Relaxed point defects in P2Te4O13 (P21/c)

Each is one defect in a periodic cell, named by the atoms that it adds and removes. Nearby atoms may have rearranged, and its site needn't be the most stable one. Unless it was free, the lattice is the bulk crystal's, which may come from another functional.

One O vacancy (O103P16Te32, charge +2), loosely relaxed in r2SCAN+rVV10:
151
Lattice="0 -9.2901 0 -11.1981 0 0.0273 -0.9979 0 -19.9628" pbc="T T T"
O -2.159 -5.226 -19.917
O -2.141 -0.595 -19.93
O -4.082 -6.742 -19.557
O -4.062 -2.104 -19.558
P -3.086 -5.81 -18.831
Te -10.709 -5.7 -18.779
P -3.061 -1.174 -18.831
Te -10.714 -1.069 -18.746
Te -5.615 -7.92 -18.536
O -6.61 -6.278 -18.52
O -8.95 -5.028 -18.527
Te -5.612 -3.266 -18.542
O -6.616 -1.627 -18.533
O -8.955 -0.399 -18.502
O -3.764 -0.056 -18.068
O -3.789 -4.713 -18.046
O -2.164 -6.662 -17.927
O -2.15 -2.006 -17.91
O -11.376 -9.185 -17.289
O -9.985 -7.079 -17.306
O -11.391 -4.561 -17.322
O -10.031 -2.429 -17.268
O -6.897 -8.602 -17.122
O -6.903 -3.947 -17.13
O -4.701 -7.266 -16.953
Te -7.805 -5.582 -17.016
O -4.718 -2.576 -16.972
Te -7.788 -0.952 -17.001
P -10.446 -8.249 -16.415
P -10.497 -3.625 -16.402
Te -2.99 -7.837 -16.285
Te -3.049 -3.171 -16.222
O -9.257 -9.03 -15.878
O -9.285 -4.4 -15.899
O -2.941 -6.157 -15.362
O -2.987 -1.522 -15.295
O -11.28 -7.722 -15.247
O -11.358 -3.162 -15.244
O -4.246 -3.909 -14.725
O -4.06 -8.44 -14.644
O -6.732 -5.597 -14.578
O -6.762 -0.873 -14.578
O -8.929 -6.709 -14.08
O -8.897 -2.111 -14.075
Te -4.122 -5.588 -13.891
Te -4.108 -0.806 -13.77
P -7.662 -5.963 -13.476
P -7.697 -1.296 -13.497
Te -10.355 -7.74 -13.238
Te -10.299 -3.233 -13.177
O -2.472 -4.986 -13.053
O -2.334 -0.531 -12.951
O -11.385 -6.23 -12.875
O -11.277 -1.615 -12.919
O -8.212 -4.774 -12.675
O -8.297 -0.121 -12.693
O -6.932 -6.953 -12.509
O -6.897 -2.234 -12.503
O -4.819 -8.9 -12.09
O -5.038 -4.386 -12.057
O -3.302 -2.561 -11.887
O -2.99 -7.196 -11.744
O -0.805 -3.654 -11.661
Te -1.533 -1.656 -11.601
O -9.415 -7.404 -11.457
Te -1.567 -5.547 -11.484
O -9.363 -2.776 -11.453
Te -7.688 -8.096 -11.092
P -4.13 -3.638 -11.111
Te -7.613 -3.398 -11.092
P -3.901 -8.225 -11.046
O -3.115 -4.577 -10.409
O -3.123 -0.003 -10.266
O -4.879 -7.523 -10.064
O -4.956 -2.952 -10.032
O -7.411 -6.456 -9.895
O -7.381 -1.748 -9.919
O -9.207 -0.127 -9.553
O -9.222 -4.796 -9.538
P -8.287 -5.781 -8.786
P -8.263 -1.107 -8.795
Te -4.723 -5.899 -8.712
Te -4.631 -1.18 -8.739
O -2.946 -6.541 -8.491
O -2.921 -1.966 -8.483
Te -10.86 -8.361 -8.369
O -0.578 -5.37 -8.402
Te -10.824 -3.704 -8.374
O -0.555 -0.759 -8.363
O -9.052 -6.835 -8.011
O -9.007 -2.184 -8.039
O -7.29 -4.994 -7.928
O -7.293 -0.299 -7.93
O -5.411 -7.106 -7.368
O -5.373 -2.391 -7.375
O -4.008 -9.191 -7.278
O -4.089 -4.564 -7.248
O -0.939 -7.689 -7.032
O -0.92 -3.081 -7.01
O -9.847 -8.994 -6.874
Te -1.843 -6.035 -6.9
O -9.831 -4.346 -6.874
Te -1.826 -1.438 -6.878
P -4.541 -8.018 -6.387
P -4.568 -3.345 -6.395
Te -8.145 -8.371 -6.168
Te -8.125 -3.732 -6.158
O -3.336 -7.238 -5.881
O -3.329 -2.622 -5.868
O -5.457 -8.481 -5.302
O -8.032 -5.397 -5.257
O -5.505 -3.76 -5.298
O -8.038 -0.749 -5.268
O -0.663 -6.076 -4.66
O -0.663 -1.444 -4.656
O -9.247 -7.72 -4.635
O -9.23 -3.075 -4.636
O -2.805 -4.89 -4.035
O -2.794 -0.235 -4.04
Te -9.155 -6.047 -3.738
Te -9.15 -1.397 -3.742
P -1.569 -5.639 -3.55
P -1.568 -0.994 -3.549
Te -4.293 -8.349 -2.994
O -7.466 -6.652 -3.004
Te -4.301 -3.703 -3.001
O -7.46 -1.997 -3.007
O -5.182 -5.352 -2.849
O -5.168 -0.71 -2.839
O -2.042 -6.837 -2.67
O -2.054 -2.185 -2.668
O -0.71 -4.692 -2.596
O -0.701 -0.05 -2.6
O -10.051 -7.256 -1.978
O -10.043 -2.607 -1.995
O -8.346 -9.142 -1.875
O -8.339 -4.494 -1.877
O -5.543 -7.659 -1.483
Te -6.5 -5.995 -1.473
O -5.548 -3.013 -1.483
Te -6.499 -1.347 -1.472
O -3.153 -8.831 -1.431
O -3.163 -4.184 -1.432
Te -1.386 -8.159 -1.221
Te -1.399 -3.508 -1.22
P -9.077 -8.063 -1.106
P -9.074 -3.411 -1.118
O -8.123 -7.087 -0.369
O -8.128 -2.438 -0.368
O -9.962 -8.688 0.019
O -9.97 -4.038 0.001

One O vacancy (O103P16Te32), loosely relaxed in r2SCAN+rVV10:
151
Lattice="0 -9.2901 0 -11.1981 0 0.0273 -0.9979 0 -19.9628" pbc="T T T"
O -2.2 -5.238 -19.923
O -2.201 -0.589 -19.906
O -4.081 -6.795 -19.537
O -4.079 -2.149 -19.531
P -3.094 -5.847 -18.803
Te -10.767 -5.746 -18.751
P -3.099 -1.2 -18.793
Te -10.752 -1.106 -18.731
Te -5.648 -7.914 -18.46
O -9.001 -5.085 -18.514
Te -5.641 -3.274 -18.458
O -6.619 -1.622 -18.451
O -8.99 -0.439 -18.497
O -6.626 -6.266 -18.449
O -3.819 -4.753 -18.041
O -3.825 -0.109 -18.026
O -2.143 -6.667 -17.927
O -2.152 -2.019 -17.906
O -11.464 -4.578 -17.369
O -11.441 -9.228 -17.324
O -10.117 -7.085 -17.255
O -10.101 -2.449 -17.275
O -6.965 -8.589 -17.079
O -6.977 -3.941 -17.077
O -4.717 -7.264 -16.905
Te -7.879 -5.578 -16.946
O -4.716 -2.614 -16.907
Te -7.847 -0.946 -16.937
P -10.566 -8.287 -16.386
P -10.605 -3.638 -16.404
Te -3.046 -7.889 -16.139
Te -3.036 -3.234 -16.148
O -9.341 -9.042 -15.892
O -9.387 -4.41 -15.908
O -2.935 -6.211 -15.257
O -11.527 -3.198 -15.312
O -11.45 -7.857 -15.24
O -2.912 -1.588 -15.228
O -4.155 -8.538 -14.65
O -4.216 -3.901 -14.673
O -6.818 -5.549 -14.603
O -6.749 -0.877 -14.619
O -8.856 -2.135 -14.055
O -8.975 -6.716 -14.021
Te -4.088 -5.555 -13.752
Te -4.018 -0.912 -13.679
P -7.728 -5.976 -13.498
P -7.67 -1.331 -13.534
Te -10.456 -7.898 -13.091
O -2.402 -4.904 -13.038
Te -10.404 -3.23 -13.001
O -2.323 -0.211 -13.049
O -11.418 -6.322 -12.872
O -11.189 -1.535 -12.902
O -8.213 -0.149 -12.673
O -6.905 -6.952 -12.553
O -8.207 -4.79 -12.618
O -6.817 -2.257 -12.545
O -4.889 -8.984 -11.976
O -4.966 -4.381 -11.99
O -3.351 -2.399 -11.954
O -3.279 -7.017 -11.88
Te -1.475 -5.525 -11.473
O -11.643 -3.919 -11.498
Te -1.201 -0.669 -11.524
O -9.39 -7.472 -11.416
O -9.285 -2.749 -11.419
Te -7.619 -8.116 -11.164
P -4.011 -3.494 -11.166
Te -7.533 -3.422 -11.162
P -3.958 -8.135 -11.099
O -2.928 -9.026 -10.376
O -2.986 -4.415 -10.433
O -4.888 -7.547 -9.995
O -4.897 -2.921 -10.017
O -7.372 -6.411 -9.942
O -7.306 -1.727 -9.926
O -9.23 -4.827 -9.547
O -9.205 -0.185 -9.544
Te -4.68 -5.863 -8.778
P -8.25 -5.783 -8.826
Te -4.639 -1.225 -8.805
P -8.212 -1.127 -8.813
O -2.907 -6.503 -8.538
O -0.558 -5.335 -8.468
Te -10.779 -3.687 -8.455
O -2.892 -1.899 -8.53
Te -10.779 -8.336 -8.425
O -0.541 -0.701 -8.434
O -8.974 -6.865 -8.038
O -8.924 -2.224 -8.045
O -7.284 -4.972 -7.949
O -7.272 -0.292 -7.931
O -5.37 -7.03 -7.39
O -5.367 -2.378 -7.411
O -4.014 -9.165 -7.319
O -4.032 -4.521 -7.299
O -0.88 -7.649 -7.086
O -0.894 -3.034 -7.084
Te -1.8 -6.013 -6.958
O -9.824 -8.997 -6.898
O -9.834 -4.348 -6.914
Te -1.796 -1.395 -6.947
P -4.509 -7.983 -6.438
P -4.529 -3.324 -6.434
Te -8.121 -8.398 -6.174
Te -8.134 -3.759 -6.187
O -3.288 -7.216 -5.936
O -3.305 -2.57 -5.921
O -5.428 -8.425 -5.342
O -8.047 -5.427 -5.286
O -5.456 -3.757 -5.342
O -8.023 -0.775 -5.279
O -9.25 -3.096 -4.661
O -9.25 -7.75 -4.649
O -0.665 -6.096 -4.634
O -0.661 -1.453 -4.627
O -2.808 -4.9 -4.039
O -2.803 -0.252 -4.037
Te -9.167 -6.08 -3.753
Te -9.161 -1.429 -3.758
P -1.584 -5.661 -3.536
P -1.582 -1.016 -3.532
Te -4.306 -8.37 -3.005
O -7.468 -6.678 -3.028
Te -4.309 -3.725 -3.006
O -7.469 -2.036 -3.025
O -5.206 -5.365 -2.868
O -5.205 -0.72 -2.864
O -2.079 -6.852 -2.661
O -2.083 -2.206 -2.66
O -0.732 -4.713 -2.574
O -0.73 -0.071 -2.566
O -10.026 -7.273 -2.003
O -10.026 -2.628 -2.015
O -8.371 -9.2 -1.886
O -8.366 -4.55 -1.89
O -5.554 -7.684 -1.498
Te -6.526 -6.034 -1.48
O -5.556 -3.039 -1.497
Te -6.526 -1.389 -1.48
O -3.192 -8.86 -1.428
O -3.195 -4.213 -1.43
Te -1.433 -8.189 -1.182
Te -1.434 -3.544 -1.187
P -9.08 -8.1 -1.118
P -9.082 -3.453 -1.127
O -8.087 -7.156 -0.395
O -8.1 -2.507 -0.392
O -9.983 -8.694 0
O -9.993 -4.056 -0.017

One O vacancy (O103P16Te32, charge -2), loosely relaxed in r2SCAN+rVV10:
151
Lattice="0 -9.2901 0 -11.1981 0 0.0273 -0.9979 0 -19.9628" pbc="T T T"
O -2.264 -5.237 -19.922
O -2.248 -0.596 -19.92
O -4.132 -6.82 -19.533
O -4.092 -2.197 -19.513
P -3.155 -5.861 -18.801
Te -10.82 -5.75 -18.769
P -3.127 -1.22 -18.788
Te -10.818 -1.083 -18.76
O -9.053 -5.083 -18.516
O -9.055 -0.433 -18.504
Te -5.741 -7.906 -18.417
O -6.674 -6.237 -18.418
Te -5.691 -3.243 -18.359
O -6.636 -1.57 -18.334
O -2.176 -6.682 -17.958
O -3.884 -4.785 -18.03
O -3.882 -0.142 -18.047
O -2.147 -2.009 -17.918
O -11.534 -9.183 -17.402
O -11.54 -4.568 -17.417
O -10.167 -7.053 -17.258
O -10.204 -2.419 -17.305
O -7.126 -8.514 -17.073
O -7.07 -3.891 -17.028
O -4.797 -7.335 -16.861
Te -7.969 -5.543 -16.922
Te -7.953 -0.894 -16.876
O -4.732 -2.634 -16.82
P -10.703 -8.249 -16.405
P -10.71 -3.612 -16.439
Te -3.065 -7.908 -16.141
Te -3.02 -3.246 -16.068
O -9.512 -9.029 -15.884
O -9.486 -4.365 -15.942
O -11.69 -7.797 -15.367
O -3.02 -6.175 -15.366
O -11.657 -3.178 -15.374
O -2.861 -1.591 -15.18
O -6.73 -0.792 -14.707
O -4.105 -3.904 -14.556
O -3.991 -8.498 -14.525
O -6.265 -5.497 -14.506
O -8.566 -6.487 -14.39
O -8.797 -2.059 -14.075
Te -4.056 -5.621 -13.723
P -7.435 -5.909 -13.628
P -7.61 -1.26 -13.584
Te -3.926 -0.914 -13.56
O -2.26 -5.034 -13.105
Te -10.74 -7.756 -12.983
O -10.882 -5.773 -12.941
Te -10.382 -3.128 -12.907
O -7.942 -4.695 -12.764
O -2.265 -0.281 -12.842
O -8.118 -0.108 -12.687
O -6.827 -6.944 -12.571
O -6.703 -2.192 -12.632
O -11.041 -1.38 -12.62
O -3.325 -2.545 -12.04
O -4.885 -8.996 -11.93
O -4.993 -4.435 -11.948
O -3.174 -7.117 -11.67
Te -1.186 -5.588 -11.648
O -11.603 -3.783 -11.47
O -9.443 -7.469 -11.383
O -9.132 -2.81 -11.423
Te -7.348 -3.446 -11.299
Te -7.659 -8.072 -11.24
P -3.962 -3.579 -11.158
Te -1.226 -0.848 -11.23
P -3.965 -8.191 -10.992
O -2.983 -4.508 -10.429
O -3.112 -9.209 -10.182
O -7.371 -6.284 -10.023
O -4.837 -2.895 -10.05
O -4.942 -7.57 -9.935
O -7.234 -1.691 -9.934
O -9.321 -4.866 -9.53
O -9.248 -0.285 -9.543
P -8.267 -5.78 -8.871
Te -4.644 -5.873 -8.807
P -8.186 -1.173 -8.843
Te -4.621 -1.23 -8.818
Te -10.78 -8.429 -8.497
O -2.901 -6.564 -8.53
O -0.562 -5.378 -8.479
Te -10.791 -3.731 -8.468
O -2.904 -1.956 -8.47
O -0.532 -0.789 -8.406
O -8.909 -6.94 -8.118
O -8.861 -2.303 -8.075
O -7.338 -4.953 -7.957
O -7.315 -0.296 -7.917
O -5.354 -7.008 -7.371
O -5.353 -2.423 -7.395
O -4.013 -9.166 -7.294
O -3.984 -4.542 -7.288
O -0.89 -7.705 -7.13
O -0.91 -3.087 -7.051
Te -1.783 -6.063 -6.98
O -9.828 -9.026 -6.919
O -9.843 -4.371 -6.912
Te -1.808 -1.446 -6.917
P -4.505 -7.977 -6.429
P -4.514 -3.356 -6.431
Te -8.125 -8.416 -6.241
Te -8.127 -3.781 -6.241
O -3.284 -7.225 -5.907
O -3.31 -2.592 -5.872
O -5.425 -8.416 -5.325
O -8.044 -5.444 -5.315
O -5.43 -3.814 -5.33
O -8.023 -0.78 -5.299
O -9.274 -7.756 -4.688
O -9.262 -3.098 -4.694
O -0.662 -6.119 -4.587
O -0.664 -1.469 -4.581
O -2.813 -4.905 -4.044
O -2.812 -0.252 -4.037
Te -9.186 -6.089 -3.806
Te -9.174 -1.435 -3.806
P -1.599 -5.667 -3.515
P -1.601 -1.015 -3.507
Te -4.336 -8.368 -3.029
O -7.488 -6.683 -3.05
Te -4.328 -3.731 -3.04
O -7.485 -2.031 -3.045
O -5.226 -5.37 -2.89
O -5.234 -0.717 -2.89
O -2.119 -6.846 -2.641
O -0.763 -4.708 -2.551
O -2.124 -2.195 -2.637
O -0.761 -0.06 -2.544
O -10.043 -7.26 -2.044
O -10.039 -2.619 -2.033
O -8.404 -9.202 -1.885
O -8.388 -4.551 -1.915
O -5.59 -7.685 -1.524
Te -6.557 -6.031 -1.503
O -5.583 -3.042 -1.53
Te -6.552 -1.395 -1.494
O -3.237 -8.871 -1.436
O -3.236 -4.223 -1.442
Te -1.489 -8.193 -1.154
P -9.102 -3.453 -1.151
Te -1.487 -3.548 -1.16
P -9.114 -8.086 -1.144
O -8.119 -7.145 -0.416
O -8.105 -2.523 -0.414
O -10.037 -8.656 -0.031
O -10.019 -4.056 -0.046

One O vacancy (O103P16Te32, charge -1, atomic moments summing to 0.7 μB), relaxed in r2SCAN+rVV10:
151
Lattice="0 -9.2901 0 -11.1981 0 0.0273 -0.9979 0 -19.9628" pbc="T T T"
O -2.232 -5.233 -19.926
O -2.221 -0.583 -19.913
O -4.11 -6.796 -19.532
O -4.085 -2.159 -19.527
P -3.125 -5.845 -18.803
P -3.112 -1.198 -18.792
Te -10.787 -1.09 -18.767
Te -10.794 -5.755 -18.74
O -9.024 -5.099 -18.501
O -9.024 -0.432 -18.521
Te -5.698 -7.902 -18.437
O -6.655 -6.243 -18.426
Te -5.659 -3.25 -18.428
O -6.621 -1.585 -18.416
O -3.848 -4.756 -18.037
O -3.852 -0.114 -18.038
O -2.161 -6.665 -17.942
O -2.151 -2.009 -17.915
O -11.494 -9.201 -17.393
O -11.497 -4.569 -17.379
O -10.168 -2.42 -17.306
O -10.152 -7.066 -17.227
O -7.054 -8.552 -17.081
O -7.028 -3.892 -17.081
O -4.763 -7.29 -16.88
Te -7.911 -5.542 -16.92
O -4.722 -2.614 -16.876
Te -7.905 -0.925 -16.928
P -10.647 -8.288 -16.398
P -10.652 -3.607 -16.422
Te -3.06 -7.879 -16.136
Te -3.028 -3.218 -16.115
O -9.439 -9.066 -15.903
O -9.416 -4.352 -15.938
O -11.596 -7.889 -15.3
O -2.984 -6.168 -15.314
O -11.572 -3.171 -15.331
O -2.89 -1.565 -15.213
O -6.741 -0.87 -14.675
O -4.078 -8.502 -14.579
O -4.153 -3.87 -14.611
O -6.42 -5.43 -14.515
O -8.685 -6.504 -14.286
O -8.828 -2.125 -14.052
Te -4.099 -5.56 -13.742
P -7.523 -5.896 -13.589
P -7.636 -1.317 -13.561
Te -3.984 -0.904 -13.623
Te -10.569 -7.958 -13.08
O -2.375 -4.928 -13.028
Te -10.363 -3.228 -12.952
O -11.306 -6.203 -12.92
O -2.299 -0.259 -12.94
O -11.132 -1.529 -12.77
O -8.033 -4.72 -12.675
O -8.16 -0.141 -12.695
O -6.823 -6.926 -12.58
O -6.75 -2.229 -12.581
O -4.892 -8.984 -11.958
O -3.385 -2.454 -11.981
O -4.998 -4.413 -11.94
O -3.198 -7.097 -11.773
O -9.387 -7.462 -11.455
Te -1.391 -5.558 -11.522
O -11.595 -3.923 -11.475
O -9.205 -2.787 -11.412
Te -1.245 -0.817 -11.365
Te -7.618 -8.074 -11.242
Te -7.43 -3.437 -11.218
P -4.005 -3.533 -11.146
P -3.96 -8.176 -11.04
O -2.977 -4.443 -10.427
O -3.038 -9.153 -10.268
O -4.91 -7.558 -9.967
O -7.364 -6.351 -9.983
O -4.874 -2.921 -9.999
O -7.267 -1.681 -9.942
O -9.274 -4.859 -9.531
O -9.242 -0.233 -9.54
Te -4.678 -5.872 -8.775
P -8.252 -5.792 -8.846
Te -4.631 -1.226 -8.806
P -8.203 -1.144 -8.836
Te -10.776 -8.386 -8.463
O -2.911 -6.525 -8.531
O -0.553 -5.362 -8.466
Te -10.772 -3.717 -8.466
O -2.899 -1.931 -8.493
O -0.541 -0.747 -8.425
O -8.935 -6.913 -8.073
O -8.882 -2.272 -8.076
O -7.304 -4.972 -7.95
O -7.305 -0.289 -7.921
O -5.367 -7.033 -7.373
O -5.359 -2.386 -7.389
O -4 -9.166 -7.302
O -4.03 -4.534 -7.283
O -0.895 -7.685 -7.11
O -0.892 -3.064 -7.065
Te -1.789 -6.041 -6.968
O -9.834 -9.015 -6.906
O -9.831 -4.362 -6.912
Te -1.794 -1.428 -6.931
P -4.502 -7.988 -6.425
P -4.527 -3.336 -6.423
Te -8.125 -8.413 -6.216
Te -8.122 -3.772 -6.215
O -3.289 -7.216 -5.916
O -3.304 -2.589 -5.892
O -5.42 -8.433 -5.327
O -8.039 -5.436 -5.299
O -5.452 -3.773 -5.325
O -8.035 -0.783 -5.291
O -9.262 -7.755 -4.673
O -9.249 -3.105 -4.676
O -0.669 -6.103 -4.616
O -0.662 -1.459 -4.599
O -2.816 -4.899 -4.039
O -2.808 -0.247 -4.033
Te -9.176 -6.088 -3.783
Te -9.169 -1.438 -3.78
P -1.595 -5.66 -3.529
P -1.592 -1.01 -3.517
Te -4.323 -8.363 -3.012
O -7.479 -6.68 -3.037
Te -4.321 -3.72 -3.019
O -7.477 -2.031 -3.032
O -5.222 -5.358 -2.875
O -5.219 -0.713 -2.868
O -2.099 -6.845 -2.653
O -0.749 -4.706 -2.568
O -2.105 -2.194 -2.645
O -0.746 -0.06 -2.553
O -10.039 -7.262 -2.034
O -10.036 -2.629 -2.015
O -8.39 -9.197 -1.888
O -8.376 -4.551 -1.905
O -5.575 -7.678 -1.507
Te -6.545 -6.026 -1.488
O -5.569 -3.033 -1.506
Te -6.541 -1.387 -1.482
O -3.214 -8.858 -1.429
O -3.214 -4.212 -1.435
Te -1.46 -8.181 -1.168
Te -1.457 -3.542 -1.177
P -9.102 -8.087 -1.139
P -9.092 -3.459 -1.134
O -8.113 -7.144 -0.408
O -8.101 -2.519 -0.401
O -10.018 -8.668 -0.027
O -9.997 -4.067 -0.024

One O vacancy (O103P16Te32, charge +1, atomic moments summing to 0.6 μB), loosely relaxed in r2SCAN+rVV10:
151
Lattice="0 -9.2901 0 -11.1981 0 0.0273 -0.9979 0 -19.9628" pbc="T T T"
O -2.173 -5.237 -19.915
O -2.179 -0.575 -19.911
O -4.076 -6.773 -19.552
O -4.063 -2.127 -19.538
P -3.089 -5.835 -18.814
Te -10.74 -5.72 -18.78
P -3.081 -1.178 -18.804
Te -10.736 -1.097 -18.726
Te -5.635 -7.914 -18.494
O -6.626 -6.272 -18.49
O -8.977 -5.052 -18.536
Te -5.613 -3.273 -18.493
O -6.603 -1.624 -18.492
O -8.973 -0.434 -18.496
O -3.802 -4.735 -18.046
O -3.807 -0.083 -18.035
O -2.16 -6.671 -17.917
O -2.142 -1.995 -17.904
O -11.438 -4.58 -17.369
O -11.4 -9.205 -17.296
O -10.035 -7.088 -17.305
O -10.085 -2.441 -17.265
O -6.92 -8.608 -17.096
O -6.949 -3.937 -17.112
Te -7.854 -5.572 -16.985
Te -7.806 -0.963 -16.968
O -4.71 -7.244 -16.935
O -4.708 -2.606 -16.928
P -10.483 -8.264 -16.411
P -10.579 -3.641 -16.403
Te -3.033 -7.846 -16.195
Te -3.021 -3.2 -16.176
O -9.279 -9.032 -15.889
O -9.357 -4.412 -15.916
O -2.923 -6.185 -15.279
O -11.495 -3.211 -15.298
O -2.943 -1.535 -15.268
O -11.32 -7.77 -15.24
O -4.17 -8.497 -14.671
O -4.171 -3.871 -14.668
O -6.788 -5.544 -14.589
O -6.768 -0.909 -14.612
O -8.94 -6.716 -14.075
O -8.925 -2.106 -14.034
Te -4.066 -5.537 -13.773
Te -4.09 -0.864 -13.757
P -7.689 -5.96 -13.483
P -7.708 -1.331 -13.526
Te -10.336 -7.807 -13.233
O -2.382 -4.931 -13.015
Te -10.42 -3.265 -12.998
O -2.368 -0.262 -13.016
O -11.425 -6.367 -12.871
O -11.343 -1.637 -12.845
O -8.238 -0.123 -12.696
O -8.229 -4.8 -12.625
O -6.908 -6.953 -12.542
O -6.866 -2.255 -12.532
O -4.933 -8.982 -12.02
O -4.922 -4.342 -12.01
O -3.286 -2.395 -11.891
O -3.288 -7.053 -11.843
O -9.393 -7.45 -11.465
O -11.649 -3.96 -11.466
Te -1.445 -0.945 -11.473
Te -1.479 -5.561 -11.441
O -9.322 -2.748 -11.412
P -4.009 -8.169 -11.104
Te -7.642 -8.115 -11.139
P -3.993 -3.508 -11.121
Te -7.569 -3.409 -11.134
O -3.015 -9.124 -10.386
O -2.971 -4.435 -10.403
O -4.92 -7.599 -9.982
O -4.893 -2.93 -10.001
O -7.387 -6.432 -9.934
O -7.329 -1.74 -9.926
O -9.193 -0.157 -9.551
O -9.218 -4.813 -9.546
Te -4.704 -5.889 -8.757
P -8.258 -5.786 -8.815
Te -4.675 -1.218 -8.756
P -8.225 -1.119 -8.807
O -2.928 -6.53 -8.526
O -0.562 -5.356 -8.456
O -2.917 -1.895 -8.514
Te -10.805 -8.345 -8.415
Te -10.792 -3.702 -8.437
O -0.553 -0.722 -8.424
O -9.002 -6.856 -8.034
O -8.954 -2.206 -8.048
O -7.274 -4.988 -7.948
O -7.265 -0.302 -7.933
O -5.391 -7.051 -7.373
O -5.384 -2.397 -7.382
O -4.034 -9.181 -7.287
O -4.06 -4.545 -7.295
O -0.9 -7.67 -7.076
O -0.912 -3.056 -7.076
O -9.833 -8.998 -6.897
Te -1.812 -6.028 -6.947
O -9.834 -4.346 -6.903
Te -1.806 -1.415 -6.926
P -4.528 -7.992 -6.41
P -4.544 -3.352 -6.415
Te -8.134 -8.385 -6.169
Te -8.137 -3.752 -6.172
O -3.305 -7.225 -5.919
O -3.314 -2.602 -5.913
O -5.447 -8.428 -5.313
O -8.049 -5.42 -5.277
O -5.468 -3.783 -5.32
O -8.032 -0.763 -5.276
O -0.669 -6.087 -4.654
O -9.243 -3.09 -4.652
O -9.251 -7.741 -4.644
O -0.664 -1.457 -4.639
O -2.808 -4.895 -4.038
O -2.802 -0.251 -4.039
Te -9.164 -6.07 -3.743
Te -9.158 -1.418 -3.75
P -1.581 -5.655 -3.548
P -1.578 -1.012 -3.54
Te -4.302 -8.362 -3.002
O -7.466 -6.665 -3.021
Te -4.307 -3.72 -3
O -7.466 -2.023 -3.019
O -5.192 -5.365 -2.854
O -5.191 -0.717 -2.856
O -2.066 -6.85 -2.674
O -2.073 -2.203 -2.663
O -0.725 -4.71 -2.584
O -0.722 -0.068 -2.579
O -10.029 -7.267 -1.994
O -10.032 -2.618 -2.016
O -8.361 -9.182 -1.889
O -8.359 -4.531 -1.884
O -5.552 -7.68 -1.493
Te -6.515 -6.025 -1.475
O -5.554 -3.03 -1.49
Te -6.514 -1.371 -1.478
O -3.176 -8.847 -1.431
O -3.18 -4.202 -1.427
Te -1.414 -8.175 -1.199
Te -1.417 -3.533 -1.201
P -9.074 -8.092 -1.114
P -9.079 -3.433 -1.129
O -8.09 -7.138 -0.39
O -8.113 -2.478 -0.387
O -9.967 -8.695 0.008
O -9.989 -4.041 -0.016
